Relaxed structures: Fm-3m Co2FeSi(100) on C2/m CuAl(001)

3 cells of Co2FeSi(100) on 2 of CuAl(001), with [011] along [010]; the film is strained by +2.8% and +0.7% in the plane and −1.9% along its normal. The learned potential PET-MAD placed the film on the substrate, for up to three pairs of terminations. DFT then relaxed up to 6 Å on each side of the interface, with the rest of the substrate held and the rest of the film rigid, and the same atoms of each slab alone.

The interface (30 Al, 30 Co, 30 Cu, 15 Fe and 15 Si atoms), relaxed in r2SCAN+rVV10:
120
Lattice="4.0622 0 0 0 11.932 0 0 0 43.2" pbc="T T F"
Cu 4.061 2.421 7.024
Cu 2.03 8.387 7.024
Cu 2.027 4.031 7.072
Cu 4.058 9.997 7.072
Al 4.059 0.181 8.15
Al 2.029 2.011 8.222
Al 2.028 6.147 8.15
Al 4.06 7.977 8.222
Al 4.056 4.26 8.56
Al 2.025 10.226 8.56
Cu 2.03 0.346 9.89
Cu 4.06 1.959 9.887
Cu 4.061 6.312 9.89
Cu 2.029 7.925 9.887
Al 2.031 5.558 11.111
Al 4.062 11.524 11.111
Al 2.03 2.704 11.164
Cu 4.059 4.131 11.153
Al 4.061 8.67 11.164
Cu 2.028 10.097 11.153
Cu 2.031 0.349 12.418
Cu 0 6.315 12.418
Cu 0 1.987 12.485
Cu 2.031 7.953 12.485
Al 0 4.069 13.729
Al 2.031 10.035 13.729
Al 0 0.113 13.945
Al 2.031 6.079 13.945
Al 2.031 2.123 14.16
Al 0 8.088 14.16
Cu 2.031 4.204 15.404
Cu 0 10.17 15.404
Cu 0 5.842 15.472
Cu 2.031 11.808 15.472
Cu 2.031 2.064 16.75
Al 0 3.508 16.724
Cu 0 8.03 16.75
Al 2.031 9.474 16.724
Al 0 0.62 16.776
Al 2.031 6.586 16.776
Cu 2.031 4.232 18.044
Cu 0 10.198 18.042
Cu 0 5.872 18.07
Cu 2.031 11.838 18.069
Al 2.032 1.966 19.35
Al 0.001 7.929 19.36
Al 0.001 4.026 19.576
Al 2.032 9.983 19.563
Al 0.001 0.046 19.759
Al 2.032 6.014 19.754
Cu 0.001 2.096 20.992
Cu 2.032 3.803 21.011
Cu 2.033 8.065 21
Cu 0.001 9.773 21.001
Cu 2.032 5.93 22.332
Al 2.033 1.728 22.415
Al 2.033 10.126 22.44
Cu 0.002 11.895 22.358
Al 0.002 4.124 22.474
Al 0.002 7.737 22.455
Co 0.002 1.963 23.847
Co 2.033 3.943 23.882
Co 2.033 7.93 23.861
Co 0.002 9.908 23.871
Co 0.002 5.932 23.998
Co 2.033 11.899 23.999
Si 2.033 1.975 25.196
Fe 0.002 3.916 25.197
Si 2.033 5.937 25.187
Fe 0.002 7.947 25.192
Si 2.033 9.892 25.202
Fe 0.002 11.904 25.197
Co 0.002 1.954 26.613
Co 2.033 3.94 26.599
Co 0.002 5.934 26.62
Co 2.033 7.928 26.596
Co 0.002 9.914 26.614
Co 2.033 11.902 26.621
Si 0.002 3.948 27.947
Fe 2.033 5.934 27.949
Si 0.002 7.921 27.945
Si 0.002 11.9 27.95
Fe 2.033 1.956 27.956
Fe 2.033 9.913 27.956
Co 0.002 1.957 29.337
Co 2.033 3.946 29.337
Co 0.002 5.934 29.337
Co 2.033 7.923 29.337
Co 0.002 9.912 29.337
Co 2.033 11.9 29.337
Si 2.033 1.957 30.707
Fe 0.002 3.946 30.707
Si 2.033 5.934 30.707
Fe 0.002 7.923 30.707
Si 2.033 9.912 30.707
Fe 0.002 11.9 30.707
Co 0.002 1.957 32.077
Co 2.033 3.946 32.077
Co 0.002 5.934 32.077
Co 2.033 7.923 32.077
Co 0.002 9.912 32.077
Co 2.033 11.9 32.077
Fe 2.033 1.957 33.447
Si 0.002 3.946 33.447
Fe 2.033 5.934 33.447
Si 0.002 7.923 33.447
Fe 2.033 9.912 33.447
Si 0.002 11.9 33.447
Co 0.002 1.957 34.817
Co 2.033 3.946 34.817
Co 0.002 5.934 34.817
Co 2.033 7.923 34.817
Co 0.002 9.912 34.817
Co 2.033 11.9 34.817
Si 2.033 1.957 36.187
Fe 0.002 3.946 36.187
Si 2.033 5.934 36.187
Fe 0.002 7.923 36.187
Si 2.033 9.912 36.187
Fe 0.002 11.9 36.187

The strained slab of Fm-3m Co2FeSi(100) alone (30 Co, 15 Fe and 15 Si atoms), relaxed in r2SCAN+rVV10:
60
Lattice="4.0622 0 0 0 11.932 0 0 0 25.6" pbc="T T F"
Co 0.005 1.958 6.744
Co 2.035 3.947 6.74
Co 0.005 5.935 6.744
Co 2.035 7.924 6.74
Co 0.005 9.912 6.744
Co 2.035 11.901 6.74
Si 2.036 1.958 7.947
Fe 0.004 3.946 7.949
Si 2.036 5.935 7.947
Fe 0.004 7.924 7.949
Si 2.036 9.913 7.947
Fe 0.004 11.901 7.949
Co 0.005 1.958 9.417
Co 2.035 3.946 9.407
Co 0.005 5.935 9.417
Co 2.035 7.924 9.407
Co 0.005 9.912 9.417
Co 2.035 11.901 9.407
Fe 2.036 1.958 10.719
Si 0.004 3.946 10.713
Fe 2.036 5.935 10.719
Si 0.004 7.924 10.713
Fe 2.036 9.912 10.719
Si 0.004 11.901 10.713
Co 0.005 1.958 12.115
Co 2.036 3.946 12.115
Co 0.005 5.935 12.115
Co 2.036 7.924 12.115
Co 0.005 9.912 12.115
Co 2.036 11.901 12.115
Si 2.036 1.958 13.485
Fe 0.005 3.946 13.485
Si 2.036 5.935 13.485
Fe 0.005 7.924 13.485
Si 2.036 9.912 13.485
Fe 0.005 11.901 13.485
Co 0.005 1.958 14.855
Co 2.036 3.946 14.855
Co 0.005 5.935 14.855
Co 2.036 7.924 14.855
Co 0.005 9.912 14.855
Co 2.036 11.901 14.855
Fe 2.036 1.958 16.225
Si 0.005 3.946 16.225
Fe 2.036 5.935 16.225
Si 0.005 7.924 16.225
Fe 2.036 9.912 16.225
Si 0.005 11.901 16.225
Co 0.005 1.958 17.595
Co 2.036 3.946 17.595
Co 0.005 5.935 17.595
Co 2.036 7.924 17.595
Co 0.005 9.912 17.595
Co 2.036 11.901 17.595
Si 2.036 1.958 18.965
Fe 0.005 3.946 18.965
Si 2.036 5.935 18.965
Fe 0.005 7.924 18.965
Si 2.036 9.912 18.965
Fe 0.005 11.901 18.965

The interface (30 Al, 30 Co, 30 Cu, 15 Fe and 15 Si atoms), relaxed in r2SCAN+rVV10:
120
Lattice="4.0622 0 0 0 11.932 0 0 0 43.2" pbc="T T F"
Cu 4.055 0.29 7.156
Al 2.024 1.685 7.15
Cu 2.024 6.256 7.156
Al 4.056 7.652 7.15
Al 4.056 4.882 7.296
Al 2.025 10.848 7.296
Cu 4.058 2.494 8.301
Cu 2.026 4.038 8.347
Cu 2.026 8.46 8.301
Cu 4.057 10.004 8.347
Al 0 0.186 9.643
Al 2.031 6.152 9.643
Al 2.03 2.207 9.888
Al 4.061 8.173 9.888
Al 4.058 4.18 10.133
Al 2.027 10.146 10.133
Cu 2.03 0.324 11.349
Cu 4.061 6.29 11.349
Cu 4.061 1.933 11.382
Cu 2.03 7.899 11.382
Al 2.031 5.571 12.638
Al 0 11.537 12.638
Al 2.031 2.684 12.689
Cu 0 4.128 12.663
Al 0 8.65 12.689
Cu 2.031 10.094 12.663
Cu 2.031 0.349 13.941
Cu 0 6.315 13.941
Cu 0 1.987 14.009
Cu 2.031 7.953 14.009
Al 0 4.069 15.253
Al 2.031 10.035 15.253
Al 0 0.113 15.469
Al 2.031 6.079 15.469
Al 2.031 2.123 15.684
Al 0 8.088 15.684
Cu 2.031 4.204 16.928
Cu 0 10.17 16.928
Cu 0 5.842 16.995
Cu 2.031 11.808 16.995
Al 0.001 0.622 18.31
Cu 2.032 2.059 18.263
Al 0.001 3.501 18.259
Al 2.031 6.583 18.311
Cu 0 8.024 18.264
Al 2.031 9.465 18.259
Cu 2.032 4.206 19.575
Cu 0.001 5.856 19.553
Cu 0.001 10.177 19.566
Cu 2.032 11.822 19.557
Al 2.032 1.942 20.899
Al 0.001 7.909 20.901
Al 0.001 0.051 21.247
Al 0.001 4.091 21.158
Al 2.032 6.018 21.245
Al 2.032 10.047 21.154
Cu 0.002 2.056 22.426
Cu 2.033 3.873 22.432
Cu 2.033 8.02 22.433
Cu 0.001 9.845 22.428
Co 0.002 7.873 23.849
Co 2.033 1.893 23.853
Co 0.002 4.02 23.857
Co 2.033 5.932 23.85
Co 2.033 9.989 23.863
Co 0.003 11.899 23.861
Si 0.002 1.975 25.084
Fe 2.033 3.939 25.086
Si 0.002 5.948 25.109
Fe 2.033 7.933 25.081
Si 0.002 9.899 25.094
Fe 2.034 11.911 25.118
Co 2.033 1.966 26.534
Co 0.002 3.949 26.52
Co 2.033 5.941 26.53
Co 0.002 7.93 26.526
Co 2.033 9.916 26.53
Co 0.003 11.908 26.53
Si 2.033 3.952 27.843
Si 2.033 7.931 27.841
Fe 0.002 1.964 27.851
Fe 0.002 5.939 27.854
Fe 0.002 9.918 27.851
Si 2.034 11.906 27.851
Co 2.033 1.963 29.239
Co 0.002 3.952 29.239
Co 2.033 5.941 29.239
Co 0.002 7.929 29.239
Co 2.033 9.918 29.239
Co 0.002 11.907 29.239
Si 0.002 1.963 30.609
Fe 2.033 3.952 30.609
Si 0.002 5.941 30.609
Fe 2.033 7.929 30.609
Si 0.002 9.918 30.609
Fe 2.033 11.907 30.609
Co 2.033 1.963 31.979
Co 0.002 3.952 31.979
Co 2.033 5.941 31.979
Co 0.002 7.929 31.979
Co 2.033 9.918 31.979
Co 0.002 11.907 31.979
Fe 0.002 1.963 33.349
Si 2.033 3.952 33.349
Fe 0.002 5.941 33.349
Si 2.033 7.929 33.349
Fe 0.002 9.918 33.349
Si 2.033 11.907 33.349
Co 2.033 1.963 34.719
Co 0.002 3.952 34.719
Co 2.033 5.941 34.719
Co 0.002 7.929 34.719
Co 2.033 9.918 34.719
Co 0.002 11.907 34.719
Si 0.002 1.963 36.089
Fe 2.033 3.952 36.089
Si 0.002 5.941 36.089
Fe 2.033 7.929 36.089
Si 0.002 9.918 36.089
Fe 2.033 11.907 36.089

The interface (30 Al, 30 Co, 30 Cu, 15 Fe and 15 Si atoms), relaxed in r2SCAN+rVV10:
120
Lattice="4.0622 0 0 0 11.932 0 0 0 43.2" pbc="T T F"
Al 4.059 0.045 7.112
Al 2.025 2.29 7.122
Al 2.028 6.011 7.112
Al 4.056 8.256 7.122
Al 4.056 4.137 7.477
Al 2.025 10.103 7.477
Cu 2.03 0.354 8.677
Cu 4.059 1.963 8.713
Cu 4.061 6.32 8.677
Cu 2.028 7.929 8.713
Al 2.029 2.708 10.023
Al 2.03 5.584 9.987
Al 4.06 8.674 10.023
Al 4.061 11.55 9.987
Cu 4.058 4.15 10.053
Cu 2.027 10.116 10.053
Cu 2.029 0.366 11.313
Cu 4.06 1.979 11.336
Cu 4.06 6.332 11.313
Cu 2.029 7.945 11.336
Al 0 4.069 12.584
Al 2.031 10.035 12.584
Al 0 0.113 12.799
Al 2.031 6.079 12.799
Al 2.031 2.123 13.015
Al 0 8.088 13.015
Cu 2.031 4.204 14.259
Cu 0 5.842 14.326
Cu 0 10.17 14.259
Cu 2.031 11.808 14.326
Al 0 0.62 15.63
Cu 2.031 2.064 15.604
Al 0 3.508 15.578
Al 2.031 6.586 15.63
Cu 0 8.03 15.604
Al 2.031 9.474 15.578
Cu 2.031 4.252 16.882
Cu 0 5.889 16.95
Cu 0 10.218 16.882
Cu 2.031 11.855 16.95
Al 2.032 1.993 18.203
Al 0.001 7.956 18.203
Al 0.001 4.029 18.434
Al 2.032 9.998 18.436
Al 0.001 0.07 18.602
Al 2.032 6.032 18.608
Cu 0.001 2.137 19.872
Cu 2.032 3.765 19.9
Cu 2.032 8.103 19.873
Cu 0.001 9.732 19.893
Cu 2.033 5.937 21.141
Cu 0.002 11.904 21.132
Al 2.033 1.41 21.315
Al 0.002 4.52 21.343
Al 0.002 7.372 21.311
Al 2.033 10.484 21.336
Cu 0.002 2.102 22.425
Cu 2.033 3.801 22.437
Cu 2.033 8.074 22.417
Cu 0.002 9.771 22.441
Co 2.033 5.929 23.801
Co 0.002 11.896 23.797
Co 2.033 1.924 23.906
Co 0.002 3.979 23.91
Co 0.002 7.882 23.908
Co 2.034 9.938 23.904
Fe 0.002 1.933 25.106
Si 2.033 3.944 25.115
Fe 0.002 5.931 25.109
Si 2.033 7.914 25.109
Fe 0.002 9.927 25.112
Si 2.033 11.899 25.109
Co 2.033 1.946 26.545
Co 0.002 3.939 26.549
Co 2.034 5.931 26.525
Co 0.002 7.92 26.548
Co 2.034 9.917 26.543
Co 0.002 11.897 26.541
Si 0.002 1.954 27.862
Fe 2.033 3.942 27.864
Si 0.002 5.93 27.863
Fe 2.033 7.921 27.864
Si 0.002 9.907 27.862
Fe 2.033 11.896 27.874
Co 2.033 1.954 29.254
Co 0.002 3.942 29.254
Co 2.033 5.931 29.254
Co 0.002 7.92 29.254
Co 2.033 9.908 29.254
Co 0.002 11.897 29.254
Fe 0.002 1.954 30.624
Si 2.033 3.942 30.624
Fe 0.002 5.931 30.624
Si 2.033 7.92 30.624
Fe 0.002 9.908 30.624
Si 2.033 11.897 30.624
Co 2.033 1.954 31.994
Co 0.002 3.942 31.994
Co 2.033 5.931 31.994
Co 0.002 7.92 31.994
Co 2.033 9.908 31.994
Co 0.002 11.897 31.994
Si 0.002 1.954 33.364
Fe 2.033 3.942 33.364
Si 0.002 5.931 33.364
Fe 2.033 7.92 33.364
Si 0.002 9.908 33.364
Fe 2.033 11.897 33.364
Co 2.033 1.954 34.734
Co 0.002 3.942 34.734
Co 2.033 5.931 34.734
Co 0.002 7.92 34.734
Co 2.033 9.908 34.734
Co 0.002 11.897 34.734
Fe 0.002 1.954 36.104
Si 2.033 3.942 36.104
Fe 0.002 5.931 36.104
Si 2.033 7.92 36.104
Fe 0.002 9.908 36.104
Si 2.033 11.897 36.104
